Relaxed structures: In0.875Ga0.125As/In0.3125Al0.6875As0.75Sb0.25 on GaSb(001)

Each layer is strained to the substrate's lattice, and an alloy is one quasirandom cell.

A superlattice of the two layers (Al15As42Ga3In30Sb6), relaxed in r2SCAN:
96
Lattice="8.6394 0 0 0 8.6394 0 0 0 34.9522" pbc="T T T"
Ga 4.336 4.323 0.722
In 8.632 4.261 0.75
In 4.311 8.634 0.693
In 0.026 0.076 0.772
As 2.27 4.314 2.139
As 2.189 0.018 2.249
As 6.467 0.023 2.21
As 6.376 4.302 2.152
In 2.205 2.193 3.739
In 6.443 2.177 3.717
In 2.179 6.456 3.684
In 6.465 6.468 3.665
As 8.626 2.17 5.207
As 4.327 6.48 5.197
As 8.636 6.47 5.164
As 4.34 2.163 5.283
In 8.615 4.341 6.709
In 4.344 4.354 6.738
In 4.34 8.607 6.737
In 8.615 8.617 6.713
As 2.153 4.322 8.183
As 2.161 8.635 8.203
As 6.486 4.419 8.27
As 6.472 8.531 8.291
In 2.177 2.17 9.689
In 6.466 2.169 9.682
In 2.17 6.466 9.694
Ga 6.463 6.457 9.69
As 4.418 6.39 11.135
As 8.533 6.479 11.066
As 8.636 2.148 11.153
As 4.327 2.241 11.218
Ga 4.34 4.331 12.562
In 8.619 4.338 12.596
In 4.355 8.615 12.614
In 8.603 8.609 12.616
As 2.275 4.332 13.957
As 6.362 4.319 13.999
As 2.159 8.619 14.068
As 6.48 8.628 14.167
In 2.191 2.183 15.519
In 2.204 6.446 15.537
In 6.446 2.213 15.58
In 6.432 6.414 15.596
As 0.014 2.268 17.038
As 0.023 6.346 17.02
As 4.303 2.154 17.117
As 4.291 6.462 17.147
Al 4.314 0 18.396
Al 0.094 4.319 18.425
Al 4.23 4.294 18.409
In 8.619 8.613 18.416
As 2.274 0.011 19.746
As 2.176 4.288 19.79
As 6.337 8.561 19.818
Sb 6.465 4.382 19.864
In 2.205 2.11 21.331
In 2.28 6.504 21.252
Al 6.328 6.611 21.318
In 6.439 2.035 21.396
Sb 8.56 6.629 22.737
As 0.018 1.988 22.823
As 4.307 2.12 22.948
As 4.393 6.54 22.865
Al 4.34 4.34 24.104
In 8.627 4.239 24.162
Al 4.324 0.005 24.302
Al 0.008 0.074 24.365
As 2.177 0.014 25.653
As 6.472 0.023 25.679
Sb 2.269 4.326 25.725
Sb 6.374 4.315 25.754
Al 2.201 2.033 27.105
Al 6.445 2.046 27.13
Al 2.186 6.624 27.082
Al 6.457 6.608 27.105
As 0.017 6.462 28.336
As 0.008 2.183 28.365
As 4.305 6.562 28.435
As 4.317 2.081 28.458
Al 0.085 4.336 29.65
Al 4.241 4.318 29.637
Al 4.319 0.002 29.844
In 8.617 8.623 29.893
As 2.177 4.308 30.994
Sb 6.467 4.402 31.093
As 2.284 0.02 31.212
As 6.328 8.57 31.295
In 2.292 6.423 32.591
In 6.439 2.143 32.746
In 2.206 2.224 32.658
Al 6.326 6.532 32.681
As 0.027 2.16 34.146
Sb 8.57 6.498 34.069
As 4.388 6.368 34.209
As 4.298 2.278 34.275
